Relaxed structures from a DFT study of these cases:
- a 2-atom Ru cluster on β-Si3N4(10-10) with 4.5 NH2 and 4.5 NH per nm²
- a single Ru adatom on β-Si3N4(10-10) with 4.5 NH2 and 4.5 NH per nm²
- a 3-atom Ru cluster on β-Si3N4(10-10) with 4.5 NH2 and 4.5 NH per nm²
- a 4-atom Ru cluster on β-Si3N4(10-10) with 4.5 NH2 and 4.5 NH per nm²
- a 5-atom Ru cluster on β-Si3N4(10-10) with 4.5 NH2 and 4.5 NH per nm²
- a 6-atom Ru cluster on β-Si3N4(10-10) with 4.5 NH2 and 4.5 NH per nm²

They can include metastable forms and reference structures, such as a clean host or a free molecule. Learned potentials proposed many of the starting structures, and made any amorphous part.

A slab (H30N54Ru5Si36, net moment 2 μB), relaxed in r2SCAN+rVV10 with the first 48 atoms held:
125
Lattice="11.5584 0 0 -1.5723 11.451 0 0 0 27.6" pbc="T T F"
H 10.956 0.417 2
H 8.768 2.326 2
H 6.58 4.234 2
H 4.391 6.142 2
H 2.203 8.051 2
H 0.014 9.96 2
H 4.838 0.961 3.159
H 2.649 2.87 3.159
H 0.461 4.778 3.159
H 9.831 6.686 3.159
H 7.642 8.595 3.159
H 5.454 10.504 3.159
Si 10.872 0.317 3.477
Si 8.683 2.225 3.477
Si 6.495 4.134 3.477
Si 4.306 6.042 3.477
Si 2.118 7.951 3.477
Si -0.071 9.859 3.477
N 5.232 0.477 3.956
N 9.247 0.663 3.975
N 3.044 2.386 3.956
N 7.058 2.571 3.975
N 0.855 4.294 3.956
N 4.87 4.48 3.975
N 10.225 6.203 3.956
N 2.681 6.388 3.975
N 8.037 8.111 3.956
N 0.493 8.297 3.975
N 5.848 10.02 3.956
N 9.863 10.205 3.975
N 0.355 1.511 4.179
N 9.725 3.42 4.179
N 7.536 5.328 4.179
N 5.348 7.237 4.179
N 3.159 9.145 4.179
N 0.971 11.054 4.179
Si 1.998 1.186 4.629
Si -0.19 3.095 4.629
Si 9.18 5.004 4.629
Si 6.991 6.912 4.629
Si 4.803 8.82 4.629
Si 2.614 10.729 4.629
Si 6.138 1.516 4.997
Si 3.95 3.425 4.997
Si 1.761 5.333 4.997
Si -0.427 7.242 4.997
Si 8.943 9.15 4.997
Si 6.754 11.059 4.997
N 7.253 0.59 5.941
N 5.068 2.503 5.948
N 2.878 4.418 5.945
N 0.695 6.331 5.946
N 10.056 8.236 5.947
N 7.87 10.141 5.942
N 2.098 1.27 6.357
N -0.087 3.176 6.356
N 9.29 5.083 6.358
N 7.121 7.005 6.359
N 4.928 8.94 6.362
N 2.717 10.826 6.359
Si 3.241 0.385 7.318
Si 1.058 2.288 7.314
Si 10.426 4.181 7.314
Si 8.253 6.097 7.314
Si 6.068 8.024 7.298
Si 3.864 9.941 7.312
Si 7.393 0.745 7.66
Si 5.2 2.647 7.677
Si 3.012 4.554 7.67
Si 0.816 6.46 7.675
Si 10.186 8.375 7.67
Si 8.01 10.289 7.661
N 9.038 0.417 8.115
N 6.858 2.326 8.121
N 4.669 4.253 8.11
N 2.476 6.155 8.146
N 0.27 8.054 8.128
N 9.644 9.96 8.152
N 4.16 1.446 8.288
N 1.978 3.352 8.275
N -0.227 5.26 8.27
N 5.163 6.984 8.35
N 9.152 7.168 8.309
N 6.984 9.075 8.286
N 4.782 10.997 8.286
N 0.162 1.266 8.403
N 9.535 3.164 8.418
N 7.363 5.074 8.411
N 2.957 8.909 8.395
N 0.775 10.806 8.411
Si 10.078 1.582 8.846
Si 5.721 5.412 8.81
Si 3.543 7.34 8.798
Si 1.317 9.22 8.835
Si 7.891 3.492 8.861
Si -0.864 11.142 8.853
H 9.458 6.769 9.191
H 7.231 8.701 9.19
H 3.955 1.501 9.286
H 1.955 3.242 9.29
H -0.145 5.06 9.273
H 4.512 11.08 9.256
N 9.815 1.363 10.542
N 5.704 5.261 10.547
N 7.666 3.272 10.601
N 3.559 7.217 10.568
N 1.137 8.954 10.586
N -0.929 10.876 10.57
H 0.264 9.468 10.819
H 9.496 0.464 10.866
H 8.24 2.465 10.87
H 6.484 5.687 11.036
H 4.477 7.384 10.963
H 2.9 7.831 11.029
H 9.724 10.666 10.962
H 1.084 0.145 11.135
Ru 5.38 3.069 11.137
H 8.045 4.049 11.139
Ru 2.443 5.347 11.142
H 4.843 5.428 11.069
H 1.841 9.462 11.123
H 10.469 1.775 11.197
Ru 0.493 6.805 11.336
Ru 0.322 4.567 11.796
Ru 3.329 3.314 11.975

A slab (H30N54Ru5Si36), relaxed in r2SCAN+rVV10 with the first 48 atoms held:
125
Lattice="11.5584 0 0 -1.5723 11.451 0 0 0 27.6" pbc="T T F"
H 10.956 0.417 2
H 8.768 2.326 2
H 6.58 4.234 2
H 4.391 6.142 2
H 2.203 8.051 2
H 0.014 9.96 2
H 4.838 0.961 3.159
H 2.649 2.87 3.159
H 0.461 4.778 3.159
H 9.831 6.686 3.159
H 7.642 8.595 3.159
H 5.454 10.504 3.159
Si 10.872 0.317 3.477
Si 8.683 2.225 3.477
Si 6.495 4.134 3.477
Si 4.306 6.042 3.477
Si 2.118 7.951 3.477
Si -0.071 9.859 3.477
N 5.232 0.477 3.956
N 9.247 0.663 3.975
N 3.044 2.386 3.956
N 7.058 2.571 3.975
N 0.855 4.294 3.956
N 4.87 4.48 3.975
N 10.225 6.203 3.956
N 2.681 6.388 3.975
N 8.037 8.111 3.956
N 0.493 8.297 3.975
N 5.848 10.02 3.956
N 9.863 10.205 3.975
N 0.355 1.511 4.179
N 9.725 3.42 4.179
N 7.536 5.328 4.179
N 5.348 7.237 4.179
N 3.159 9.145 4.179
N 0.971 11.054 4.179
Si 1.998 1.186 4.629
Si -0.19 3.095 4.629
Si 9.18 5.004 4.629
Si 6.991 6.912 4.629
Si 4.803 8.82 4.629
Si 2.614 10.729 4.629
Si 6.138 1.516 4.997
Si 3.95 3.425 4.997
Si 1.761 5.333 4.997
Si -0.427 7.242 4.997
Si 8.943 9.15 4.997
Si 6.754 11.059 4.997
N 7.246 0.588 5.947
N 0.68 6.313 5.945
N 10.068 8.249 5.933
N 7.887 10.148 5.934
N 5.068 2.513 5.962
N 2.884 4.418 5.96
N 2.094 1.262 6.361
N -0.085 3.171 6.36
N 9.288 5.079 6.354
N 7.114 7.024 6.361
N 4.888 8.907 6.353
N 2.703 10.81 6.36
Si 3.216 0.351 7.321
Si 1.036 2.256 7.321
Si 10.412 4.162 7.315
Si 8.207 6.057 7.289
Si 6.003 7.977 7.289
Si 3.829 9.901 7.316
Si 10.222 8.364 7.645
Si 7.99 10.305 7.647
Si 7.37 0.728 7.673
Si 5.192 2.645 7.701
Si 3.01 4.547 7.698
Si 0.817 6.446 7.669
N 9.017 0.405 8.118
N 0.276 8.033 8.113
N 6.832 2.294 8.169
N 4.648 4.224 8.229
N 2.441 6.125 8.161
N 9.614 9.914 8.173
N 4.143 1.422 8.288
N 1.95 3.337 8.287
N -0.254 5.26 8.284
N 9.171 7.123 8.265
N 6.928 9.077 8.26
N 4.777 10.95 8.283
N 0.131 1.227 8.407
N 9.518 3.15 8.398
N 7.32 5.04 8.352
N 5.111 6.968 8.355
N 2.944 8.886 8.405
N 0.742 10.773 8.408
Si 10.041 1.575 8.874
Si 7.874 3.487 8.874
Si 5.725 5.444 8.894
Si 3.493 7.302 8.873
Si 1.309 9.19 8.874
Si -0.884 11.116 8.898
H 9.657 6.574 8.978
H 6.371 9.425 9.049
H 4.17 1.229 9.279
H 2.003 3.124 9.273
H -0.202 5.058 9.275
H 4.713 10.846 9.291
Ru 8.322 8.405 9.82
N 9.802 1.373 10.546
N 1.139 8.931 10.547
N 7.64 3.434 10.575
N 3.463 7.037 10.57
N 5.776 5.494 10.654
N -0.972 11.009 10.679
H 9.553 0.465 10.943
H 0.286 8.536 10.947
H 7.828 2.532 10.994
H 6.12 4.596 11.005
H 4.838 5.695 11.008
H 2.54 7.065 10.983
H -0.05 10.773 11.04
H 0.304 0.455 11.055
H 8.152 4.153 11.088
H 4.091 7.641 11.103
H 10.079 2.047 11.242
H 1.805 9.232 11.239
Ru 7.133 7.063 11.54
Ru 6.973 9.331 11.735
Ru 9.395 7.229 11.767
Ru 9.255 9.514 11.807

A slab (H30N54Ru5Si36, net moment 2 μB), relaxed in r2SCAN+rVV10 with the first 48 atoms held:
125
Lattice="11.5584 0 0 -1.5723 11.451 0 0 0 27.6" pbc="T T F"
H 10.956 0.417 2
H 8.768 2.326 2
H 6.58 4.234 2
H 4.391 6.142 2
H 2.203 8.051 2
H 0.014 9.96 2
H 4.838 0.961 3.159
H 2.649 2.87 3.159
H 0.461 4.778 3.159
H 9.831 6.686 3.159
H 7.642 8.595 3.159
H 5.454 10.504 3.159
Si 10.872 0.317 3.477
Si 8.683 2.225 3.477
Si 6.495 4.134 3.477
Si 4.306 6.042 3.477
Si 2.118 7.951 3.477
Si -0.071 9.859 3.477
N 5.232 0.477 3.956
N 9.247 0.663 3.975
N 3.044 2.386 3.956
N 7.058 2.571 3.975
N 0.855 4.294 3.956
N 4.87 4.48 3.975
N 10.225 6.203 3.956
N 2.681 6.388 3.975
N 8.037 8.111 3.956
N 0.493 8.297 3.975
N 5.848 10.02 3.956
N 9.863 10.205 3.975
N 0.355 1.511 4.179
N 9.725 3.42 4.179
N 7.536 5.328 4.179
N 5.348 7.237 4.179
N 3.159 9.145 4.179
N 0.971 11.054 4.179
Si 1.998 1.186 4.629
Si -0.19 3.095 4.629
Si 9.18 5.004 4.629
Si 6.991 6.912 4.629
Si 4.803 8.82 4.629
Si 2.614 10.729 4.629
Si 6.138 1.516 4.997
Si 3.95 3.425 4.997
Si 1.761 5.333 4.997
Si -0.427 7.242 4.997
Si 8.943 9.15 4.997
Si 6.754 11.059 4.997
N 5.065 2.498 5.944
N 2.888 4.423 5.926
N 0.691 6.33 5.926
N 10.053 8.225 5.946
N 7.264 0.601 5.956
N 7.875 10.144 5.957
N 2.097 1.264 6.356
N -0.097 3.181 6.361
N 9.276 5.106 6.361
N 7.092 7.009 6.365
N 4.897 8.909 6.367
N 2.715 10.817 6.363
Si 3.23 0.366 7.316
Si 1.065 2.282 7.316
Si 10.388 4.179 7.291
Si 8.218 6.099 7.323
Si 6.034 8.006 7.324
Si 3.847 9.916 7.324
Si 0.845 6.494 7.633
Si 7.395 0.744 7.687
Si 5.188 2.643 7.667
Si 3.005 4.542 7.654
Si 10.193 8.368 7.667
Si 8.011 10.288 7.689
N 6.827 2.324 8.149
N 4.647 4.229 8.119
N 2.486 6.161 8.069
N 0.281 8.044 8.107
N 9.037 0.419 8.197
N 9.653 9.938 8.161
N 4.146 1.439 8.286
N 1.937 3.382 8.28
N -0.113 5.181 8.29
N 9.21 7.112 8.282
N 6.98 9.06 8.285
N 4.78 10.979 8.288
N 0.147 1.25 8.379
N 9.5 3.174 8.383
H 0.681 4.463 8.389
N 7.325 5.089 8.416
N 5.142 6.988 8.429
N 2.95 8.906 8.439
N 0.769 10.802 8.412
Si 3.492 7.316 8.848
Si 10.098 1.627 8.881
Si 7.871 3.499 8.866
Si 5.68 5.39 8.862
Si 1.292 9.223 8.866
Si -0.876 11.139 8.872
H 3.85 1.533 9.253
H 9.152 6.998 9.285
H 6.809 9.035 9.279
H 4.524 11.033 9.263
Ru 1.909 3.317 10.344
Ru -0.062 5.066 10.441
N 0.991 8.989 10.538
N 7.81 3.228 10.569
N 5.473 5.151 10.55
N 3.323 7.116 10.627
N -1.114 11.081 10.581
N 10.053 1.6 10.656
H 4.723 4.567 10.908
H 0.75 8.062 10.881
H 10.416 0.693 10.968
H 9.091 1.752 10.966
H 6.883 3.266 10.968
H 4.209 6.735 10.97
H -0.844 10.193 10.985
H 0.95 0.376 11.074
H 8.439 3.816 11.114
H 3.154 8.017 11.064
H 6.158 5.4 11.245
H 1.367 9.585 11.259
Ru 1.908 5.546 11.466
Ru -0.158 3.128 11.578
H 2.816 2.878 11.872
Ru 1.704 3.766 12.861

A slab (H30N54Ru5Si36, net moment 6 μB), relaxed in PBEsol with the first 48 atoms held:
125
Lattice="11.5584 0 0 -1.5723 11.451 0 0 0 27.6" pbc="T T F"
H 10.956 0.417 2
H 8.768 2.326 2
H 6.58 4.234 2
H 4.391 6.142 2
H 2.203 8.051 2
H 0.014 9.96 2
H 4.838 0.961 3.159
H 2.649 2.87 3.159
H 0.461 4.778 3.159
H 9.831 6.686 3.159
H 7.642 8.595 3.159
H 5.454 10.504 3.159
Si 10.872 0.317 3.477
Si 8.683 2.225 3.477
Si 6.495 4.134 3.477
Si 4.306 6.042 3.477
Si 2.118 7.951 3.477
Si -0.071 9.859 3.477
N 5.232 0.477 3.956
N 9.247 0.663 3.975
N 3.044 2.386 3.956
N 7.058 2.571 3.975
N 0.855 4.294 3.956
N 4.87 4.48 3.975
N 10.225 6.203 3.956
N 2.681 6.388 3.975
N 8.037 8.111 3.956
N 0.493 8.297 3.975
N 5.848 10.02 3.956
N 9.863 10.205 3.975
N 0.355 1.511 4.179
N 9.725 3.42 4.179
N 7.536 5.328 4.179
N 5.348 7.237 4.179
N 3.159 9.145 4.179
N 0.971 11.054 4.179
Si 1.998 1.186 4.629
Si -0.19 3.095 4.629
Si 9.18 5.004 4.629
Si 6.991 6.912 4.629
Si 4.803 8.82 4.629
Si 2.614 10.729 4.629
Si 6.138 1.516 4.997
Si 3.95 3.425 4.997
Si 1.761 5.333 4.997
Si -0.427 7.242 4.997
Si 8.943 9.15 4.997
Si 6.754 11.059 4.997
N 7.256 0.593 5.948
N 2.874 4.413 5.943
N 0.689 6.327 5.949
N 7.877 10.152 5.946
N 5.072 2.503 5.96
N 10.056 8.238 5.95
N 2.109 1.276 6.363
N -0.077 3.182 6.36
N 9.299 5.092 6.365
N 7.125 7.01 6.37
N 4.933 8.934 6.372
N 2.73 10.834 6.369
Si 3.261 0.402 7.334
Si 1.079 2.306 7.323
Si 10.449 4.199 7.325
Si 8.27 6.112 7.325
Si 6.079 8.037 7.324
Si 3.876 9.945 7.327
Si 7.412 0.757 7.667
Si 5.212 2.665 7.703
Si 3.019 4.578 7.669
Si 0.829 6.474 7.68
Si 10.201 8.389 7.672
Si 8.015 10.295 7.671
N 9.055 0.429 8.136
N 6.881 2.34 8.135
N 4.683 4.287 8.082
N 2.498 6.19 8.097
N 0.29 8.079 8.115
N 9.656 9.972 8.156
N 4.175 1.458 8.323
N 1.987 3.376 8.292
N -0.218 5.281 8.301
N 9.16 7.189 8.345
N 7.012 9.071 8.337
N 4.817 10.993 8.293
N 0.186 1.281 8.427
N 9.558 3.18 8.43
N 7.386 5.096 8.444
N 5.186 7.002 8.409
N 2.986 8.928 8.45
N 0.795 10.825 8.441
Si 5.734 5.412 8.834
Si 3.548 7.334 8.831
Si 10.1 1.599 8.862
Si 7.913 3.509 8.874
Si 1.333 9.232 8.86
Si -0.851 11.15 8.867
H 7.526 8.507 9.023
H 9.56 6.727 9.171
H 3.88 1.613 9.301
H 1.937 3.332 9.325
H -0.127 5.096 9.323
H 4.696 10.921 9.3
N 9.839 1.417 10.578
N 7.765 3.29 10.637
N 5.692 5.297 10.606
N 3.501 7.152 10.603
N 1.108 8.946 10.608
N -0.936 10.86 10.591
H 0.234 9.503 10.827
H 9.626 0.482 10.919
H 8.38 2.469 10.866
Ru 5.583 3.318 11.012
H 2.722 7.688 11.026
H 9.714 10.585 10.96
H 8.19 4.082 11.141
H 4.756 5.492 11.055
H 6.424 5.822 11.103
H 4.371 7.445 11.058
H 1.027 0.153 11.177
H 10.515 1.885 11.191
Ru 0.524 6.801 11.22
H 1.829 9.416 11.172
Ru 2.486 5.287 11.287
Ru 3.504 3.338 11.679
Ru 0.297 4.704 11.995

A slab (H30N54Ru5Si36, net moment 6 μB), relaxed in rev-vdW-DF2 with the first 48 atoms held:
125
Lattice="11.5584 0 0 -1.5723 11.451 0 0 0 27.6" pbc="T T F"
H 10.956 0.417 2
H 8.768 2.326 2
H 6.58 4.234 2
H 4.391 6.142 2
H 2.203 8.051 2
H 0.014 9.96 2
H 4.838 0.961 3.159
H 2.649 2.87 3.159
H 0.461 4.778 3.159
H 9.831 6.686 3.159
H 7.642 8.595 3.159
H 5.454 10.504 3.159
Si 10.872 0.317 3.477
Si 8.683 2.225 3.477
Si 6.495 4.134 3.477
Si 4.306 6.042 3.477
Si 2.118 7.951 3.477
Si -0.071 9.859 3.477
N 5.232 0.477 3.956
N 9.247 0.663 3.975
N 3.044 2.386 3.956
N 7.058 2.571 3.975
N 0.855 4.294 3.956
N 4.87 4.48 3.975
N 10.225 6.203 3.956
N 2.681 6.388 3.975
N 8.037 8.111 3.956
N 0.493 8.297 3.975
N 5.848 10.02 3.956
N 9.863 10.205 3.975
N 0.355 1.511 4.179
N 9.725 3.42 4.179
N 7.536 5.328 4.179
N 5.348 7.237 4.179
N 3.159 9.145 4.179
N 0.971 11.054 4.179
Si 1.998 1.186 4.629
Si -0.19 3.095 4.629
Si 9.18 5.004 4.629
Si 6.991 6.912 4.629
Si 4.803 8.82 4.629
Si 2.614 10.729 4.629
Si 6.138 1.516 4.997
Si 3.95 3.425 4.997
Si 1.761 5.333 4.997
Si -0.427 7.242 4.997
Si 8.943 9.15 4.997
Si 6.754 11.059 4.997
N 2.876 4.415 5.948
N 7.257 0.595 5.953
N 5.073 2.505 5.962
N 0.69 6.327 5.952
N 10.054 8.236 5.956
N 7.871 10.143 5.953
N 2.105 1.277 6.367
N -0.082 3.182 6.364
N 9.292 5.09 6.368
N 7.117 7.006 6.373
N 4.924 8.93 6.375
N 2.722 10.827 6.373
Si 3.258 0.403 7.341
Si 1.075 2.307 7.33
Si 10.447 4.202 7.332
Si 8.269 6.116 7.334
Si 6.075 8.035 7.328
Si 3.875 9.946 7.337
Si 7.414 0.764 7.678
Si 5.217 2.672 7.704
Si 3.025 4.583 7.677
Si 0.834 6.482 7.685
Si 10.207 8.395 7.683
Si 8.028 10.306 7.677
N 9.062 0.44 8.14
N 6.886 2.352 8.145
N 4.689 4.292 8.101
N 2.503 6.194 8.113
N 0.3 8.087 8.127
N 9.667 9.983 8.166
N 4.174 1.467 8.323
N 1.993 3.377 8.297
N -0.206 5.28 8.301
N 9.17 7.189 8.335
N 6.998 9.093 8.316
N 4.802 11.011 8.306
N 0.188 1.292 8.447
N 5.193 7.02 8.446
N 9.561 3.189 8.452
N 7.387 5.104 8.464
N 2.991 8.935 8.473
N 0.799 10.836 8.464
Si 5.737 5.425 8.848
Si 10.102 1.607 8.887
Si 7.918 3.517 8.898
Si 3.547 7.34 8.859
Si 1.337 9.242 8.884
Si -0.847 11.162 8.893
H 9.459 6.804 9.24
H 7.238 8.719 9.232
H 3.911 1.58 9.311
H 1.922 3.327 9.325
H -0.156 5.11 9.322
H 4.615 11 9.307
N 9.825 1.404 10.598
N 5.676 5.283 10.625
N 3.463 7.125 10.631
N 1.124 8.954 10.635
N -0.949 10.874 10.617
N 7.74 3.318 10.662
H 9.602 0.47 10.934
H 8.32 2.494 10.921
H 0.256 9.489 10.878
H 4.764 5.557 11.043
H 2.643 7.614 11.027
H 9.708 10.582 10.987
Ru 5.52 3.296 11.136
H 6.424 5.791 11.117
H 4.289 7.481 11.123
H 1.013 0.158 11.214
H 10.481 1.871 11.233
H 8.168 4.108 11.166
H 1.852 9.415 11.196
Ru 0.41 6.796 11.329
Ru 2.375 5.238 11.373
Ru 3.427 3.301 11.788
Ru 0.155 4.683 12.085

A slab (H30N54Ru5Si36, net moment 2 μB), relaxed in PBEsol with the first 48 atoms held:
125
Lattice="11.5584 0 0 -1.5723 11.451 0 0 0 27.6" pbc="T T F"
H 10.956 0.417 2
H 8.768 2.326 2
H 6.58 4.234 2
H 4.391 6.142 2
H 2.203 8.051 2
H 0.014 9.96 2
H 4.838 0.961 3.159
H 2.649 2.87 3.159
H 0.461 4.778 3.159
H 9.831 6.686 3.159
H 7.642 8.595 3.159
H 5.454 10.504 3.159
Si 10.872 0.317 3.477
Si 8.683 2.225 3.477
Si 6.495 4.134 3.477
Si 4.306 6.042 3.477
Si 2.118 7.951 3.477
Si -0.071 9.859 3.477
N 5.232 0.477 3.956
N 9.247 0.663 3.975
N 3.044 2.386 3.956
N 7.058 2.571 3.975
N 0.855 4.294 3.956
N 4.87 4.48 3.975
N 10.225 6.203 3.956
N 2.681 6.388 3.975
N 8.037 8.111 3.956
N 0.493 8.297 3.975
N 5.848 10.02 3.956
N 9.863 10.205 3.975
N 0.355 1.511 4.179
N 9.725 3.42 4.179
N 7.536 5.328 4.179
N 5.348 7.237 4.179
N 3.159 9.145 4.179
N 0.971 11.054 4.179
Si 1.998 1.186 4.629
Si -0.19 3.095 4.629
Si 9.18 5.004 4.629
Si 6.991 6.912 4.629
Si 4.803 8.82 4.629
Si 2.614 10.729 4.629
Si 6.138 1.516 4.997
Si 3.95 3.425 4.997
Si 1.761 5.333 4.997
Si -0.427 7.242 4.997
Si 8.943 9.15 4.997
Si 6.754 11.059 4.997
N 0.682 6.316 5.949
N 10.072 8.254 5.938
N 7.889 10.152 5.941
N 7.246 0.591 5.955
N 5.071 2.519 5.97
N 2.887 4.426 5.967
N 2.099 1.26 6.37
N -0.073 3.169 6.369
N 9.3 5.08 6.361
N 7.116 7.02 6.363
N 4.881 8.899 6.356
N 2.707 10.807 6.368
Si 3.225 0.354 7.335
Si 1.047 2.259 7.338
Si 10.422 4.164 7.326
Si 8.212 6.06 7.297
Si 6.005 7.979 7.296
Si 3.839 9.904 7.331
Si 7.373 0.732 7.689
Si 5.197 2.653 7.715
Si 3.019 4.554 7.711
Si 0.828 6.453 7.676
Si 10.229 8.368 7.657
Si 7.987 10.305 7.664
N 9.022 0.414 8.132
N 0.291 8.041 8.115
N 6.837 2.301 8.195
N 2.448 6.132 8.182
N 9.622 9.922 8.185
N 4.134 1.437 8.319
N 1.951 3.346 8.322
N 4.654 4.232 8.252
N -0.247 5.264 8.316
N 9.205 7.102 8.281
N 6.921 9.08 8.257
N 4.768 10.963 8.31
N 0.146 1.237 8.449
N 9.532 3.153 8.42
N 7.326 5.042 8.364
N 5.118 6.972 8.375
N 2.956 8.894 8.439
N 0.754 10.781 8.444
Si 10.046 1.574 8.907
Si 7.886 3.495 8.903
Si 5.739 5.454 8.926
H 9.771 6.49 8.898
Si 3.504 7.307 8.906
Si 1.316 9.191 8.902
Si -0.88 11.118 8.931
H 2.23 2.954 9.222
H 0.018 4.889 9.228
H 6.47 9.336 9.183
H 4.35 1.089 9.253
H 4.858 10.729 9.307
Ru 8.381 8.431 9.753
N 9.756 1.359 10.58
N 7.671 3.47 10.616
N 3.495 7.043 10.612
N 1.111 8.913 10.579
N 5.803 5.507 10.695
N -0.968 10.994 10.724
H 9.571 0.4 10.937
H 7.971 2.578 11.025
H 6.17 4.597 11.037
H 2.569 7.124 11.037
H 0.244 8.483 10.95
H -0.06 10.608 11.035
H 0.475 0.48 11.123
H 8.173 4.239 11.091
H 4.849 5.708 11.05
H 4.164 7.646 11.121
H 10.161 1.962 11.295
H 1.761 9.222 11.298
Ru 7.159 7.116 11.432
Ru 6.949 9.361 11.592
Ru 9.389 7.324 11.761
Ru 9.202 9.572 11.765

A slab (H30N54Ru5Si36, net moment 2 μB), relaxed in rev-vdW-DF2 with the first 48 atoms held:
125
Lattice="11.5584 0 0 -1.5723 11.451 0 0 0 27.6" pbc="T T F"
H 10.956 0.417 2
H 8.768 2.326 2
H 6.58 4.234 2
H 4.391 6.142 2
H 2.203 8.051 2
H 0.014 9.96 2
H 4.838 0.961 3.159
H 2.649 2.87 3.159
H 0.461 4.778 3.159
H 9.831 6.686 3.159
H 7.642 8.595 3.159
H 5.454 10.504 3.159
Si 10.872 0.317 3.477
Si 8.683 2.225 3.477
Si 6.495 4.134 3.477
Si 4.306 6.042 3.477
Si 2.118 7.951 3.477
Si -0.071 9.859 3.477
N 5.232 0.477 3.956
N 9.247 0.663 3.975
N 3.044 2.386 3.956
N 7.058 2.571 3.975
N 0.855 4.294 3.956
N 4.87 4.48 3.975
N 10.225 6.203 3.956
N 2.681 6.388 3.975
N 8.037 8.111 3.956
N 0.493 8.297 3.975
N 5.848 10.02 3.956
N 9.863 10.205 3.975
N 0.355 1.511 4.179
N 9.725 3.42 4.179
N 7.536 5.328 4.179
N 5.348 7.237 4.179
N 3.159 9.145 4.179
N 0.971 11.054 4.179
Si 1.998 1.186 4.629
Si -0.19 3.095 4.629
Si 9.18 5.004 4.629
Si 6.991 6.912 4.629
Si 4.803 8.82 4.629
Si 2.614 10.729 4.629
Si 6.138 1.516 4.997
Si 3.95 3.425 4.997
Si 1.761 5.333 4.997
Si -0.427 7.242 4.997
Si 8.943 9.15 4.997
Si 6.754 11.059 4.997
N 10.069 8.252 5.944
N 7.889 10.151 5.945
N 7.246 0.588 5.957
N 5.069 2.514 5.972
N 2.885 4.42 5.971
N 0.681 6.314 5.955
N 2.093 1.264 6.371
N -0.086 3.171 6.37
N 9.287 5.078 6.364
N 7.113 7.023 6.371
N 4.886 8.907 6.362
N 2.703 10.813 6.37
Si 3.224 0.363 7.341
Si 1.044 2.267 7.341
Si 10.42 4.172 7.335
Si 8.213 6.065 7.311
Si 6.009 7.985 7.31
Si 3.837 9.912 7.337
Si 7.383 0.745 7.689
Si 5.205 2.663 7.719
Si 3.026 4.565 7.717
Si 0.832 6.462 7.685
Si 10.234 8.378 7.665
Si 8.002 10.32 7.667
N 9.035 0.43 8.132
N 0.297 8.055 8.126
N 6.85 2.315 8.189
N 2.459 6.147 8.184
N 9.632 9.936 8.2
N 4.154 1.437 8.312
N 1.96 3.352 8.312
N 4.665 4.244 8.252
N -0.242 5.274 8.309
N 9.186 7.132 8.287
N 6.932 9.094 8.281
N 4.788 10.964 8.308
N 7.338 5.061 8.407
N 5.128 6.989 8.409
N 0.15 1.251 8.462
N 9.539 3.174 8.454
N 2.961 8.91 8.459
N 0.762 10.798 8.464
Si 10.053 1.589 8.923
Si 7.888 3.502 8.926
Si 3.506 7.32 8.927
Si 1.32 9.206 8.923
Si 5.74 5.461 8.953
H 9.656 6.593 9.033
Si -0.869 11.135 8.954
H 6.396 9.422 9.108
H 4.135 1.275 9.319
H 1.982 3.162 9.313
H -0.186 5.061 9.307
H 4.712 10.866 9.324
Ru 8.354 8.444 9.829
N 9.783 1.354 10.597
N 7.635 3.426 10.635
N 3.465 7.047 10.634
N 1.125 8.904 10.597
N 5.771 5.49 10.726
N -0.954 11.039 10.753
H 9.542 0.422 10.969
H 7.834 2.507 11.036
H 2.529 7.119 11.036
H 0.231 8.549 10.974
H 0.302 0.495 11.116
H 6.115 4.58 11.074
H 4.822 5.692 11.079
H -0.017 10.837 11.119
H 8.149 4.142 11.168
H 4.106 7.65 11.17
H 10.083 2.006 11.318
H 1.736 9.287 11.316
Ru 7.16 7.096 11.527
Ru 9.417 7.257 11.788
Ru 6.989 9.357 11.75
Ru 9.26 9.527 11.855
